Relaxed structures: NaSbO3/PbTi0.25Ge0.75O3 on SrHf0.25Ti0.75O3(001)

Each layer is strained to the substrate's lattice, and an alloy is one ordered cell. In a superlattice, the layers' middles were held while the interfaces relaxed.

Bulk PbTi0.25Ge0.75O3, strained in its (001) plane, started from a⁻a⁻c⁻ tilts (PbTi0.25Ge0.75O3), relaxed in r2SCAN:
{"group": "P-1", "cell": {"a": 5.588, "b": 5.588, "c": 7.579, "alpha": 90.0, "beta": 90.0, "gamma": 90.0}, "sites": [["Ge", "1b", 0, 0, 0.5], ["Ge", "1e", 0.5, 0.5, 0], ["Ge", "1h", 0.5, 0.5, 0.5], ["O", "2i", 0.0002, 0.0003, 0.2563], ["O", "2i", 0.2502, 0.7496, 0.4999], ["O", "2i", 0.2503, 0.2502, 0.5003], ["O", "2i", 0.2545, 0.2547, 0.9997], ["O", "2i", 0.2546, 0.7455, 0.0001], ["O", "2i", 0.4997, 0.4996, 0.253], ["Pb", "2i", 0, 0.5, 0.2537], ["Pb", "2i", 0.5, 0, 0.7464], ["Ti", "1a", 0, 0, 0]]}

A superlattice of the two layers (10 Ge, 11 Na, 72 O, 13 Pb, 11 Sb and 3 Ti atoms), relaxed in r2SCAN:
120
Lattice="5.588 0 0 0 5.588 0 -0.0002 -0.0004 45.5535" pbc="T T T"
Sb 5.547 0.004 0.082
Ge 2.838 2.756 0.094
O 4.18 1.455 0.287
O 4.123 4.222 0.258
O 0.465 0.088 1.946
Na 0.005 2.705 1.881
O 2.366 2.87 1.87
Na 2.798 5.446 1.898
O 3.993 1.199 3.478
O 4.393 4.004 3.47
Sb 5.579 0.005 3.833
Sb 2.802 2.793 3.785
O 1.205 1.58 4.144
O 1.587 4.368 4.133
Na 2.742 0.176 5.698
O 3.287 2.686 5.704
Na 0.05 2.965 5.701
O 5.081 5.473 5.721
O 1.212 1.572 7.265
O 1.582 4.366 7.265
Sb 0 0 7.609
Sb 2.794 2.794 7.609
O 4.006 1.222 7.954
O 4.376 4.016 7.954
O 0.5 0.11 9.512
Na 5.539 2.622 9.512
O 2.294 2.904 9.512
Na 2.843 5.416 9.512
O 4.006 1.222 11.07
O 4.376 4.016 11.07
Sb 0 0 11.414
Sb 2.794 2.794 11.414
O 1.212 1.572 11.758
O 1.582 4.366 11.758
Na 2.745 0.172 13.316
O 3.294 2.684 13.316
Na 0.049 2.966 13.316
O 5.088 5.478 13.316
O 1.21 1.573 14.862
O 1.584 4.37 14.886
Sb 5.583 0.005 15.206
Sb 2.794 2.792 15.212
O 4.003 1.22 15.554
O 4.375 4.017 15.563
O 0.48 0.135 17.103
Na 5.543 2.641 17.119
O 2.305 2.866 17.11
Na 2.821 5.418 17.095
O 4.006 1.232 18.698
O 4.333 4.041 18.683
Sb 2.78 2.785 19.018
Sb 5.563 5.584 18.987
O 1.539 4.345 19.232
O 1.206 1.573 19.339
O 3.15 2.816 20.94
O 5.413 5.532 20.926
Pb 2.656 0.02 21.107
Na 5.582 2.828 21.136
O 1.502 4.179 22.746
Ti 5.433 0 22.843
O 1.493 1.432 22.75
Ge 2.761 2.805 22.833
O 4.217 1.424 22.925
O 4.209 4.165 22.945
O 0.116 0 24.787
Pb 2.62 0.024 24.779
O 2.825 2.78 24.759
Pb 5.458 2.793 24.764
O 4.247 1.406 26.605
Ge 2.716 2.805 26.623
O 4.238 4.17 26.602
Ge 5.512 5.585 26.621
O 1.457 1.389 26.656
O 1.446 4.205 26.654
Pb 2.706 0.012 28.486
O 2.882 2.79 28.487
Pb 5.474 2.794 28.481
O 0.023 5.586 28.463
Ti 0 0 30.398
O 1.423 1.423 30.398
O 4.165 1.422 30.398
Ge 2.794 2.794 30.398
O 1.423 4.165 30.398
O 4.165 4.165 30.398
O 0 0 32.34
Pb 2.794 0 32.32
Pb 0 2.794 32.32
O 2.794 2.794 32.315
Ge 0 0 34.187
O 1.399 1.398 34.187
O 4.19 1.399 34.187
Ge 2.794 2.794 34.187
O 1.398 4.189 34.187
O 4.189 4.19 34.187
O 0 0 36.034
Pb 2.794 0 36.054
Pb 0 2.794 36.054
O 2.793 2.794 36.058
O 4.187 1.447 37.966
O 1.429 1.475 37.997
Ge 2.807 2.758 37.978
O 1.451 4.211 37.973
O 4.178 4.188 37.96
Ti 5.502 5.533 37.97
O 0.026 0.057 39.918
Pb 0.191 2.632 39.88
O 2.756 2.909 39.894
Pb 2.614 5.424 39.896
O 4.324 1.404 41.681
O 4.046 4.202 41.724
O 1.529 1.629 41.831
Ge 2.999 2.653 41.796
Ge 5.394 5.455 41.769
O 1.266 4.417 41.859
O 5.387 0.118 43.649
Pb 0.206 2.719 43.652
O 2.942 2.896 43.719
Pb 2.672 5.444 43.68
O 1.402 1.449 45.355
O 1.379 4.213 45.354
